Relaxed surfaces of Sc2Hf3Ge4 (Pnma)

Miller indices refer to the conventional cell with roughly a = 7.0 Å, b = 13.6 Å, c = 7.2 Å. A slab's termination, or an adsorbate's site, needn't be the most stable one. Unless it was free, the lattice is the bulk crystal's, which may come from another functional.

A (021) slab (48 Ge, 36 Hf and 24 Sc atoms, net moment 8.5 μB), relaxed in r2SCAN+rVV10:
108
Lattice="7.0965 0 0 0 19.6818 0 0 0 28.7141" pbc="T T F"
Ge 5.9 18.646 7.518
Ge 3.245 9.068 7.561
Ge 4.901 14.488 7.623
Sc 3.534 11.952 7.798
Hf 6.242 1.803 7.887
Hf 4.24 6.644 7.897
Ge 1.887 5.15 8.054
Hf 5.784 9.508 8.231
Hf 1.292 19.396 8.234
Sc 6.948 16.269 8.356
Ge 4.885 4.067 8.48
Sc 6.931 12.724 8.525
Ge 3.977 0.32 8.625
Hf 2.496 2.614 8.596
Hf 1.17 7.583 8.608
Ge 2.188 14.271 8.638
Ge 1.281 10.326 8.854
Sc 3.648 17.056 8.875
Sc 0.067 4.677 10.043
Ge 5.718 7.406 9.999
Ge 4.842 11.343 10.046
Ge 0.44 1.664 10.156
Hf 4.565 14.193 10.245
Hf 6.017 19.085 10.28
Ge 1.403 17.656 10.424
Hf 4.861 2.329 10.618
Sc 3.451 9.033 10.598
Hf 2.238 12.156 10.667
Sc 3.65 5.438 10.775
Hf 2.608 0.259 11.036
Hf 1.05 15.046 11.01
Ge 5.675 16.506 10.966
Ge 1.411 7.047 11.249
Sc 7.021 9.802 11.298
Ge 6.7 12.761 11.311
Ge 2.302 3.08 11.385
Ge 5.849 4.144 12.421
Sc 3.438 17.103 12.502
Ge 4.989 0.243 12.555
Ge 3.142 14.152 12.553
Hf 6.074 6.945 12.673
Hf 4.558 11.857 12.787
Ge 2.139 10.406 12.884
Sc 0.143 1.842 13.046
Hf 1.323 4.937 13.113
Hf 5.793 14.749 13.142
Sc 6.996 17.858 13.233
Ge 5.013 9.267 13.373
Hf 2.589 7.827 13.523
Hf 1.032 12.715 13.572
Sc 3.678 2.585 13.741
Ge 3.975 5.516 13.725
Ge 2.151 19.48 13.669
Ge 1.261 15.518 13.83
Ge 4.809 16.614 14.884
Ge 0.426 6.934 14.989
Sc 0.13 9.866 14.973
Ge 5.699 12.652 15.045
Hf 4.581 19.417 15.142
Hf 6.137 4.623 15.191
Ge 1.464 3.183 15.341
Sc 3.448 14.274 15.481
Hf 4.871 7.514 15.601
Hf 2.245 17.383 15.572
Sc 3.691 10.609 15.668
Ge 5.687 2.044 15.83
Hf 1.009 0.593 15.927
Hf 2.526 5.505 16.041
Ge 1.441 12.208 16.159
Sc 6.987 15.029 16.212
Ge 6.69 17.98 16.161
Ge 2.301 8.306 16.293
Ge 5.85 9.37 17.329
Sc 3.473 2.648 17.416
Ge 3.152 19.371 17.404
Ge 4.959 5.403 17.465
Hf 6.156 12.191 17.678
Ge 2.126 15.625 17.748
Hf 4.598 17.086 17.704
Sc 0.101 7.012 17.939
Hf 5.786 0.294 18.047
Sc 7 3.417 18.116
Hf 1.313 10.122 18.096
Ge 4.951 14.476 18.29
Hf 2.469 13.047 18.434
Hf 1.017 17.938 18.469
Ge 3.988 10.786 18.558
Ge 1.294 1.107 18.668
Ge 2.17 5.044 18.715
Sc 3.616 7.773 18.671
Sc 0.1 15.076 19.839
Ge 4.829 2.124 19.86
Hf 4.718 4.867 20.106
Hf 6.045 9.836 20.118
Ge 0.428 12.13 20.089
Ge 5.736 17.86 20.076
Ge 1.336 8.383 20.234
Sc 3.383 19.408 20.189
Sc 3.399 15.863 20.358
Hf 2.236 2.942 20.483
Hf 4.84 12.736 20.48
Ge 5.435 7.3 20.66
Hf 0.692 5.807 20.817
Hf 2.693 10.647 20.827
Sc 7.082 0.499 20.917
Ge 1.352 17.644 21.091
Ge 6.793 3.383 21.153
Ge 2.352 13.486 21.196

A (001) slab (32 Ge, 24 Hf and 16 Sc atoms, net moment 0.6 μB), relaxed in r2SCAN+rVV10:
72
Lattice="7.0965 0 0 0 13.489 0 0 0 29.3302" pbc="T T F"
Hf 1.425 3.372 7.59
Ge 1.163 0.465 7.909
Ge 1.163 6.279 7.909
Ge 4.007 3.372 8.225
Ge 1.444 10.117 8.54
Hf 6.125 1.778 8.69
Hf 6.125 4.966 8.69
Sc 3.254 8.091 8.92
Sc 3.254 12.142 8.92
Sc 7.032 8.124 9.834
Sc 7.032 12.11 9.834
Hf 2.58 1.675 9.869
Hf 2.58 5.07 9.869
Ge 4.811 10.117 10.017
Ge 0.47 3.372 10.289
Ge 5.017 0.518 10.723
Ge 5.017 6.226 10.723
Hf 4.886 3.372 11.063
Hf 2.212 10.117 11.126
Ge 2.121 7.296 11.378
Ge 2.121 12.937 11.378
Ge 6.662 10.117 11.931
Ge 2.333 3.372 12.141
Hf 4.55 8.417 12.263
Hf 4.55 11.817 12.263
Sc 0.113 1.305 12.36
Sc 0.113 5.44 12.36
Sc 3.686 1.301 13.381
Sc 3.686 5.443 13.381
Hf 0.984 8.41 13.493
Hf 0.984 11.824 13.493
Ge 5.862 3.372 13.591
Ge 3.118 10.117 13.844
Ge 5.646 7.314 14.419
Ge 5.646 12.92 14.419
Hf 1.327 3.372 14.659
Hf 5.77 10.117 14.671
Ge 1.45 0.569 14.911
Ge 1.45 6.175 14.911
Ge 3.979 3.372 15.486
Ge 1.234 10.117 15.739
Hf 6.113 1.665 15.838
Hf 6.113 5.079 15.838
Sc 3.411 8.046 15.949
Sc 3.411 12.188 15.949
Sc 6.983 8.049 16.97
Sc 6.983 12.184 16.97
Hf 2.547 1.672 17.067
Hf 2.547 5.072 17.067
Ge 4.763 10.117 17.189
Ge 0.434 3.372 17.399
Ge 4.976 0.552 17.952
Ge 4.976 6.193 17.952
Hf 4.885 3.372 18.204
Hf 2.21 10.117 18.268
Ge 2.079 7.263 18.607
Ge 2.079 12.971 18.607
Ge 6.626 10.117 19.041
Ge 2.285 3.372 19.313
Sc 0.064 1.379 19.496
Sc 0.064 5.365 19.496
Hf 4.517 8.419 19.461
Hf 4.517 11.814 19.461
Sc 3.842 1.347 20.411
Sc 3.842 5.398 20.411
Hf 0.971 8.523 20.641
Hf 0.971 11.711 20.641
Ge 5.652 3.372 20.79
Ge 3.09 10.117 21.105
Ge 5.934 7.21 21.421
Ge 5.934 13.024 21.421
Hf 5.672 10.117 21.74

A (210) slab (48 Ge, 36 Hf and 24 Sc atoms, net moment 12 μB), relaxed in r2SCAN+rVV10:
108
Lattice="7.1662 0 0 0 27.8958 0 0 0 24.9739" pbc="T T F"
Ge 2.896 3.951 7.747
Ge 0.687 17.899 7.747
Hf 3.498 11.411 7.789
Hf 0.085 25.359 7.789
Ge 0.115 7.197 7.902
Ge 3.468 21.145 7.902
Sc 4.842 2.004 7.997
Sc 5.908 15.952 7.997
Ge 6.804 0.079 8.392
Hf 5.918 9.43 8.394
Ge 3.945 14.027 8.392
Hf 4.831 23.378 8.394
Ge 0.975 11.001 8.509
Ge 2.608 24.948 8.509
Sc 4.875 5.961 8.764
Sc 5.874 19.909 8.764
Hf 1.266 2.125 8.937
Hf 2.317 16.073 8.937
Hf 5.976 12.5 9.245
Hf 4.774 26.448 9.245
Hf 1.232 5.329 9.379
Hf 2.351 19.277 9.379
Sc 2.193 8.651 9.488
Sc 1.39 22.599 9.488
Ge 6.187 3.7 9.564
Ge 4.563 17.648 9.564
Ge 3.377 0.815 9.871
Ge 0.206 14.763 9.871
Ge 4.334 10.56 10.196
Ge 6.416 24.508 10.196
Sc 2.289 12.688 10.426
Sc 1.294 26.636 10.426
Hf 3.606 3.55 10.496
Ge 6.898 7.539 10.454
Hf 7.143 17.498 10.496
Ge 3.851 21.486 10.454
Ge 3.226 6.304 10.926
Ge 0.357 20.252 10.926
Hf 7.116 10.329 11.065
Hf 3.633 24.277 11.065
Sc 5.942 1.219 11.163
Sc 4.808 15.167 11.163
Ge 0.879 3.367 11.37
Ge 2.704 17.315 11.37
Hf 4.728 8.337 11.826
Hf 6.022 22.285 11.826
Ge 6.901 13.083 11.871
Ge 3.849 27.031 11.871
Ge 2.507 10.113 12.022
Ge 1.076 24.061 12.022
Sc 5.904 5.259 12.126
Sc 4.845 19.207 12.126
Hf 2.362 1.36 12.332
Hf 1.221 15.308 12.332
Hf 4.804 11.685 12.642
Hf 5.945 25.633 12.642
Sc 1.262 7.786 12.848
Sc 2.321 21.734 12.848
Ge 4.659 2.932 12.952
Ge 6.09 16.88 12.952
Hf 2.439 4.708 13.148
Ge 3.318 13.91 13.102
Hf 1.145 18.656 13.148
Ge 0.265 27.858 13.102
Ge 6.288 9.678 13.604
Ge 4.462 23.626 13.604
Sc 1.225 11.826 13.811
Sc 2.359 25.774 13.811
Hf 0.05 2.716 13.909
Hf 3.533 16.664 13.909
Ge 3.94 6.742 14.048
Ge 6.81 20.69 14.048
Sc 4.877 0.357 14.548
Ge 0.268 5.507 14.52
Hf 3.56 9.495 14.478
Sc 5.872 14.305 14.548
Ge 3.315 19.455 14.52
Hf 0.023 23.443 14.478
Ge 2.832 2.485 14.778
Ge 0.751 16.433 14.778
Ge 3.789 12.23 15.103
Ge 6.961 26.178 15.103
Ge 0.979 9.345 15.41
Ge 2.604 23.293 15.41
Sc 4.973 4.394 15.486
Sc 5.776 18.342 15.486
Hf 5.934 7.716 15.595
Hf 4.815 21.664 15.595
Hf 1.191 0.546 15.728
Hf 2.393 14.493 15.728
Hf 5.9 10.92 16.037
Hf 4.849 24.868 16.037
Sc 2.291 7.084 16.21
Sc 1.292 21.032 16.21
Ge 6.191 2.045 16.465
Ge 4.559 15.993 16.465
Hf 1.248 3.616 16.58
Ge 0.362 12.966 16.582
Hf 2.335 17.564 16.58
Ge 3.221 26.914 16.582
Sc 2.325 11.041 16.977
Sc 1.259 24.989 16.977
Ge 7.051 5.848 17.071
Ge 3.698 19.796 17.071
Hf 3.668 1.634 17.185
Ge 4.27 9.094 17.227
Hf 7.081 15.582 17.185
Ge 6.479 23.042 17.227

A (031) slab (48 Ge, 36 Hf and 24 Sc atoms, net moment 12 μB), relaxed in r2SCAN+rVV10:
108
Lattice="7.0965 0 0 0 25.38 0 0 0 26.1569" pbc="T T F"
Hf 4.502 1.378 7.619
Hf 6.143 14.068 7.619
Ge 5.851 3.669 7.791
Ge 5.869 11.193 7.767
Ge 4.794 16.359 7.791
Ge 4.776 23.883 7.767
Hf 1.045 2.28 8.216
Hf 2.503 14.97 8.216
Hf 1.244 12.104 8.31
Hf 2.304 24.794 8.31
Ge 6.709 0.031 8.616
Ge 4.732 7.175 8.64
Ge 3.936 12.721 8.616
Ge 5.913 19.865 8.64
Sc 6.867 9.004 9.024
Sc 3.778 21.694 9.024
Sc 3.542 4.482 9.244
Sc 0.006 17.172 9.244
Sc 3.629 9.858 9.391
Sc 7.016 22.548 9.391
Ge 2.258 7.018 9.658
Ge 1.291 19.708 9.658
Sc 6.93 5.423 9.757
Sc 3.715 18.113 9.757
Ge 3.171 1.63 9.866
Ge 0.377 14.32 9.866
Hf 5.819 2.355 10.268
Hf 4.826 15.045 10.268
Hf 5.971 12.124 10.413
Hf 4.674 24.814 10.413
Ge 1.289 3.243 10.816
Ge 1.361 10.727 10.757
Ge 2.26 15.933 10.816
Ge 2.188 23.417 10.757
Hf 0.996 0.399 10.972
Hf 2.553 13.089 10.972
Hf 4.603 7.328 11.298
Hf 6.041 20.018 11.298
Ge 5.704 9.716 11.554
Ge 4.941 22.406 11.554
Ge 4.847 4.501 11.677
Ge 5.798 17.191 11.677
Hf 1.086 8.253 11.819
Hf 2.462 20.943 11.819
Hf 2.277 5.388 12.143
Hf 1.272 18.078 12.143
Ge 5.727 0.664 12.515
Ge 4.918 13.354 12.515
Ge 6.722 6.107 12.6
Ge 3.922 18.797 12.6
Sc 3.449 2.321 12.664
Sc 0.099 15.011 12.664
Sc 3.44 10.575 12.923
Sc 0.108 23.265 12.923
Sc 6.989 3.214 13.234
Sc 3.656 15.904 13.234
Sc 6.997 11.467 13.493
Sc 3.648 24.157 13.493
Ge 1.37 0.435 13.642
Ge 3.174 7.682 13.557
Ge 2.178 13.125 13.642
Ge 0.374 20.372 13.557
Hf 5.825 8.401 14.014
Hf 4.82 21.091 14.014
Hf 4.635 5.536 14.337
Hf 6.01 18.226 14.337
Ge 1.299 9.288 14.479
Ge 2.25 21.978 14.479
Ge 2.155 4.072 14.603
Ge 1.393 16.762 14.603
Hf 1.055 6.461 14.859
Hf 2.493 19.151 14.859
Hf 6.101 0.7 15.185
Hf 4.544 13.39 15.185
Ge 4.837 10.546 15.341
Ge 5.808 23.236 15.341
Ge 4.909 3.062 15.4
Ge 5.736 15.752 15.4
Hf 2.423 1.665 15.744
Hf 1.125 14.355 15.744
Hf 2.271 11.434 15.889
Hf 1.278 24.124 15.889
Ge 6.72 12.159 16.291
Ge 3.925 24.849 16.291
Sc 3.382 8.366 16.4
Sc 0.166 21.056 16.4
Ge 5.806 6.771 16.499
Ge 4.839 19.461 16.499
Sc 0.081 3.931 16.766
Sc 3.467 16.621 16.766
Sc 7.09 9.307 16.913
Sc 3.554 21.997 16.913
Sc 3.319 4.785 17.133
Sc 0.23 17.475 17.133
Ge 0.388 1.068 17.541
Ge 1.184 6.614 17.517
Ge 3.16 13.758 17.541
Ge 2.365 19.304 17.517
Hf 4.792 1.685 17.847
Hf 5.852 14.375 17.847
Hf 4.593 11.509 17.941
Hf 6.052 24.199 17.941
Ge 2.32 2.596 18.39
Ge 2.302 10.12 18.365
Ge 1.228 15.286 18.39
Ge 1.246 22.81 18.365
Hf 0.954 12.411 18.538
Hf 2.595 25.101 18.538

A (012) slab (48 Ge, 36 Hf and 24 Sc atoms, net moment 11 μB), relaxed in r2SCAN+rVV10:
108
Lattice="7.0965 0 0 0 27.9136 0 0 0 28.0872" pbc="T T F"
Ge 2.391 10.785 7.706
Hf 2.133 7.918 8.162
Sc 0.12 12.586 8.313
Ge 5.905 14.878 8.668
Ge 6.643 8.059 8.788
Hf 4.538 9.721 8.811
Sc 3.67 12.972 9.141
Ge 2.39 5.187 9.25
Ge 1.215 18.364 9.284
Hf 1.325 15.388 9.583
Hf 4.527 6.644 9.669
Hf 0.974 10.122 9.944
Sc 3.47 20.133 9.923
Hf 6.132 17.249 10.265
Ge 4.779 22.433 10.275
Ge 3.989 15.508 10.379
Ge 5.632 11.422 10.497
Sc 0.285 3.725 10.677
Ge 1.439 12.684 10.739
Sc 7.012 20.494 10.735
Hf 0.972 6.87 10.81
Ge 3.088 8.607 10.78
Ge 2.102 1.733 10.863
Ge 2.375 25.909 11.062
Hf 2.262 22.91 11.244
Hf 6.095 13.958 11.336
Hf 2.592 17.596 11.457
Sc 3.624 3.93 11.613
Hf 5.756 8.804 11.554
Sc 0.295 27.815 11.703
Ge 5.639 5.98 11.968
Ge 5.032 18.901 12.047
Ge 6.697 23.011 12.011
Hf 4.547 24.743 11.954
Sc 3.433 11.152 12.222
Ge 5.838 2.096 12.304
Ge 0.444 16.059 12.251
Ge 2.144 20.152 12.349
Hf 2.587 14.339 12.407
Sc 3.599 0.145 12.575
Ge 1.215 9.096 12.582
Ge 1.406 5.139 12.848
Hf 4.579 21.442 12.917
Hf 4.882 16.292 13.066
Sc 6.945 11.418 13.225
Hf 0.986 25.076 13.178
Sc 3.421 7.18 13.324
Hf 1.315 2.355 13.405
Ge 4.98 13.5 13.682
Ge 5.651 26.406 13.725
Sc 0.145 18.615 13.762
Ge 3.129 23.511 13.901
Ge 4.768 9.491 13.98
Hf 1.005 21.791 14.036
Hf 6.091 4.283 14.051
Ge 2.329 16.583 14.107
Ge 3.968 2.563 14.186
Sc 6.952 7.459 14.326
Ge 2.117 12.574 14.405
Ge 1.445 27.581 14.362
Hf 5.782 23.719 14.683
Sc 3.676 18.894 14.763
Hf 6.111 0.998 14.909
Sc 0.152 14.656 14.862
Hf 2.214 9.782 15.021
Hf 2.517 4.632 15.17
Ge 5.691 20.935 15.239
Ge 5.881 16.978 15.505
Sc 3.498 25.929 15.513
Ge 4.953 5.922 15.738
Hf 4.51 11.735 15.68
Ge 6.653 10.015 15.836
Ge 1.258 23.978 15.783
Sc 3.664 14.922 15.865
Ge 2.064 7.173 16.04
Hf 2.549 1.331 16.133
Ge 0.399 3.063 16.076
Ge 1.457 20.094 16.119
Sc 6.802 26.173 16.384
Hf 1.341 17.27 16.534
Sc 3.472 22.144 16.474
Hf 4.504 8.478 16.63
Hf 4.834 3.164 16.843
Hf 1.002 12.116 16.751
Ge 4.722 0.165 17.025
Ge 4.995 24.34 17.224
Ge 5.657 13.39 17.348
Ge 4.008 17.467 17.307
Hf 6.124 19.203 17.277
Sc 0.084 5.579 17.353
Sc 6.812 22.349 17.41
Ge 1.465 14.651 17.59
Ge 3.107 10.565 17.708
Ge 2.317 3.641 17.812
Hf 0.964 8.825 17.822
Hf 6.123 15.952 18.143
Sc 3.626 5.94 18.165
Hf 2.57 19.43 18.419
Hf 5.771 10.686 18.505
Ge 5.882 7.71 18.804
Ge 4.706 20.887 18.837
Sc 3.426 13.102 18.947
Hf 2.558 16.353 19.277
Ge 0.454 18.015 19.299
Ge 1.192 11.196 19.419
Sc 6.976 13.487 19.774
Hf 4.964 18.156 19.925
Ge 4.706 15.289 20.381

A (130) slab (48 Ge, 36 Hf and 24 Sc atoms, net moment 15.9 μB), relaxed in r2SCAN+rVV10 with the first 44 atoms held:
108
Lattice="7.1662 0 0 0 25.2031 0 0 0 28.4223" pbc="T T F"
Ge 0.245 4.533 12.01
Ge 6.119 9.769 12.014
Hf 3.584 22.258 12.085
Hf 2.395 6.066 12.335
Hf 4.772 25.132 12.29
Hf 3.582 8.939 12.539
Ge 6.921 1.461 12.614
Ge 1.047 21.429 12.61
Ge 0.836 8.18 13.02
Sc 4.855 12.015 13.017
Ge 0.245 13.53 12.951
Hf 4.772 17.306 13.197
Sc 1.271 24.374 13.171
Hf 1.189 10.894 13.326
Sc 4.855 3.827 13.353
Sc 1.271 16.185 13.507
Ge 4.42 20.02 13.503
Ge 3.828 14.67 13.572
Ge 3.338 1.536 13.909
Ge 4.63 6.772 13.913
Hf 7.165 19.261 13.984
Hf 1.189 3.068 14.234
Hf 5.978 22.135 14.189
Hf 0.001 5.942 14.438
Ge 2.536 18.432 14.509
Ge 3.828 23.667 14.513
Ge 2.747 5.183 14.919
Sc 5.895 9.018 14.916
Ge 3.338 10.533 14.85
Hf 5.978 14.309 15.096
Sc 2.312 21.376 15.07
Hf 2.395 7.897 15.225
Sc 5.895 0.83 15.252
Sc 2.312 13.188 15.406
Ge 6.33 17.023 15.402
Ge 6.921 11.673 15.471
Ge 6.119 3.774 15.812
Ge 0.245 23.742 15.808
Hf 3.584 16.264 15.883
Hf 2.395 0.071 16.133
Hf 4.772 19.137 16.088
Hf 3.582 2.945 16.337
Ge 1.047 15.434 16.408
Ge 6.921 20.67 16.412
Hf 5.953 0.977 7.61
Ge 6.228 3.736 7.599
Ge 7.086 23.776 7.842
Sc 2.3 25.185 8.062
Hf 3.626 3.029 8.265
Hf 4.909 5.812 8.526
Ge 1.009 2.337 8.736
Ge 6.743 7.623 8.825
Sc 1.191 5.305 9.317
Hf 4.823 23.245 9.34
Ge 4.431 0.851 9.741
Sc 4.89 9.623 9.67
Ge 3.698 20.785 9.729
Sc 1.247 22.21 9.791
Ge 3.336 7.376 10.101
Hf 7.159 0.101 10.24
Ge 4.689 12.659 10.164
Hf 5.997 3.022 10.331
Hf 1.173 8.903 10.432
Ge 3.796 4.468 10.677
Hf 0.011 11.927 10.657
Ge 2.558 24.441 10.741
Ge 2.683 11.087 10.927
Hf 5.896 20.206 11.245
Sc 2.274 2.201 11.265
Sc 5.695 14.941 11.326
Ge 3.133 16.275 11.331
Hf 2.46 13.734 11.408
Sc 5.889 6.772 11.476
Ge 6.98 17.723 11.638
Ge 6.301 22.993 11.581
Sc 2.341 19.136 11.658
Ge 0.865 2.21 16.841
Sc 4.825 6.067 16.765
Ge 0.186 7.481 16.785
Sc 1.277 18.431 16.946
Hf 4.706 11.469 17.014
Ge 4.033 8.928 17.092
Sc 1.472 10.262 17.096
Hf 1.27 4.997 17.177
Sc 4.893 23.002 17.158
Ge 4.483 14.116 17.495
Ge 4.608 0.762 17.681
Ge 3.37 20.735 17.745
Hf 7.155 13.276 17.765
Hf 5.993 16.3 17.991
Hf 1.169 22.182 18.091
Hf 0.007 25.102 18.183
Ge 2.478 12.544 18.259
Ge 3.83 17.827 18.321
Sc 5.919 2.993 18.631
Ge 3.468 4.419 18.693
Ge 2.735 24.352 18.682
Sc 2.276 15.58 18.752
Hf 2.344 1.958 19.082
Sc 5.975 19.898 19.106
Ge 0.423 17.581 19.597
Ge 6.157 22.866 19.686
Hf 2.257 19.392 19.896
Hf 3.54 22.174 20.157
Sc 4.866 0.018 20.36
Ge 0.08 1.427 20.58
Ge 0.938 21.467 20.823
Hf 1.214 24.226 20.813

A (110) slab (32 Ge, 24 Hf and 16 Sc atoms, net moment 8.1 μB), relaxed in r2SCAN+rVV10:
72
Lattice="7.1662 0 0 0 15.2419 0 0 0 27.3939" pbc="T T F"
Ge 2.797 0.765 7.839
Hf 0.07 8.397 7.878
Hf 2.361 10.411 7.916
Sc 4.941 5.876 8.228
Sc 1.314 13.643 8.302
Ge 6.772 3.887 8.399
Ge 2.817 7.888 8.45
Ge 7.141 11.016 8.72
Hf 4.834 2.19 8.874
Ge 3.767 12.374 8.89
Hf 1.192 5.796 9.207
Ge 6.304 15.21 9.173
Ge 3.349 4.297 9.754
Sc 1.249 2.092 9.854
Sc 4.822 9.785 9.974
Hf 3.59 14.853 10.04
Ge 6.147 7.334 10.142
Hf 5.972 12.77 10.427
Hf 1.247 8.99 10.55
Hf 3.583 6.846 11.001
Ge 1.024 14.505 10.992
Sc 5.916 4.455 11.178
Sc 2.3 11.989 11.288
Ge 3.816 2.155 11.524
Ge 0.852 6.498 11.825
Hf 5.972 0.677 11.876
Ge 6.925 10.704 12.052
Ge 3.301 9.372 12.21
Hf 2.33 4.293 12.295
Ge 4.437 13.739 12.437
Ge 0.246 2.744 12.808
Sc 5.894 8.139 13.009
Sc 2.306 0.482 13.156
Hf 0.002 13.309 13.249
Ge 4.615 5.683 13.289
Hf 4.765 11.225 13.511
Hf 2.401 7.321 13.883
Hf 7.164 5.237 14.145
Ge 2.551 12.863 14.105
Sc 4.86 2.822 14.238
Sc 1.272 10.407 14.385
Ge 6.921 0.56 14.586
Ge 2.729 4.807 14.957
Hf 4.836 14.253 15.099
Ge 3.865 9.174 15.184
Ge 0.242 7.842 15.342
Hf 1.194 2.627 15.518
Ge 6.314 12.048 15.569
Ge 3.35 1.149 15.87
Sc 4.866 6.557 16.106
Sc 1.251 14.091 16.216
Ge 6.142 4.041 16.402
Hf 3.583 11.7 16.393
Hf 5.92 9.556 16.844
Hf 1.195 5.776 16.967
Ge 1.02 11.212 17.252
Hf 3.576 3.692 17.354
Sc 2.344 8.761 17.42
Sc 5.917 1.212 17.54
Ge 3.817 14.249 17.64
Ge 0.862 3.336 18.221
Hf 5.975 12.75 18.186
Hf 2.333 1.114 18.52
Ge 3.399 6.172 18.504
Ge 0.025 7.53 18.674
Ge 4.349 10.658 18.944
Ge 0.394 14.659 18.995
Sc 5.852 4.903 19.091
Sc 2.225 12.67 19.166
Hf 4.805 8.135 19.477
Hf 7.096 10.149 19.516
Ge 4.369 2.539 19.555

A (130) slab (48 Ge, 36 Hf and 24 Sc atoms, net moment 11.8 μB), relaxed in r2SCAN+rVV10:
108
Lattice="7.1662 0 0 0 25.2031 0 0 0 26.5233" pbc="T T F"
Ge 4.528 0.827 7.555
Hf 4.817 23.282 7.563
Ge 3.667 20.879 7.763
Sc 4.858 9.629 7.975
Sc 1.289 22.309 8.002
Hf 7.134 0.142 8.234
Ge 3.483 7.281 8.345
Ge 4.716 12.569 8.27
Hf 5.806 2.889 8.547
Hf 1.24 8.791 8.714
Hf 0.004 11.719 8.722
Ge 2.585 24.651 8.718
Ge 3.954 4.681 8.854
Ge 2.698 10.988 9.098
Hf 5.933 20.358 9.241
Sc 2.382 2.355 9.383
Hf 2.467 13.659 9.411
Sc 5.7 14.876 9.386
Ge 3.145 16.226 9.351
Ge 6.996 17.836 9.583
Sc 2.344 19.203 9.662
Ge 6.331 23.157 9.698
Sc 5.88 6.691 9.792
Hf 3.595 22.408 10.176
Hf 4.777 0.136 10.291
Ge 0.197 4.32 10.271
Ge 6.167 9.639 10.269
Hf 2.305 5.935 10.489
Ge 6.988 1.546 10.682
Ge 1.043 21.495 10.661
Hf 3.554 8.837 10.755
Ge 0.27 13.431 10.916
Sc 4.836 11.905 11.15
Hf 4.844 17.377 11.126
Ge 0.859 8.07 11.298
Sc 1.308 24.461 11.26
Hf 1.238 10.833 11.436
Sc 4.83 3.727 11.546
Ge 3.767 14.761 11.528
Sc 1.216 16.244 11.493
Ge 4.426 20.099 11.455
Hf 0.015 19.336 11.981
Ge 3.344 1.451 12.111
Ge 4.577 6.686 12.181
Hf 5.947 22.198 12.224
Hf 1.212 2.966 12.492
Ge 2.551 18.513 12.51
Ge 3.837 23.774 12.573
Hf 7.159 5.855 12.658
Ge 3.342 10.475 13.023
Hf 5.979 14.373 13.016
Ge 2.716 5.111 13.136
Sc 5.879 8.951 13.145
Sc 2.334 21.456 13.113
Sc 5.917 0.75 13.411
Sc 2.296 13.255 13.378
Ge 6.299 17.095 13.387
Hf 2.396 7.833 13.507
Ge 6.925 11.731 13.501
Hf 3.576 16.351 13.866
Ge 6.134 3.693 14.014
Hf 4.795 19.24 14.031
Ge 0.254 23.635 13.95
Hf 2.364 0.008 14.3
Ge 0.994 15.52 14.342
Ge 6.928 20.755 14.412
Hf 3.598 2.87 14.542
Sc 4.799 5.962 15.031
Ge 0.184 7.445 14.995
Sc 1.247 18.479 14.978
Ge 0.843 2.107 15.068
Hf 4.821 11.373 15.087
Ge 4.442 14.135 15.225
Sc 4.891 22.948 15.263
Hf 1.261 4.829 15.397
Sc 1.253 10.301 15.374
Ge 3.853 8.774 15.607
Hf 7.137 13.369 15.769
Ge 3.405 20.66 15.842
Ge 4.626 0.71 15.862
Hf 5.889 16.271 16.034
Hf 1.194 22.069 16.232
Ge 2.584 12.567 16.254
Ge 3.78 17.886 16.252
Hf 0.012 25.001 16.347
Sc 2.297 15.515 16.731
Ge 2.748 24.252 16.825
Sc 5.927 3.003 16.861
Ge 3.413 4.37 16.941
Sc 2.117 7.33 17.137
Hf 6.05 8.547 17.112
Sc 5.965 19.851 17.14
Ge 6.728 5.98 17.173
Hf 2.35 1.848 17.283
Ge 6.281 11.218 17.426
Ge 0.371 17.525 17.67
Hf 3.587 10.487 17.801
Hf 4.824 13.415 17.81
Ge 6.168 22.758 17.805
Hf 2.223 19.317 17.976
Ge 7.066 14.925 18.178
Ge 1.133 9.637 18.253
Hf 3.551 22.064 18.289
Sc 1.275 12.577 18.549
Sc 4.872 25.1 18.521
Ge 0.084 1.326 18.761
Ge 0.945 21.379 18.968
Hf 1.234 24.127 18.96
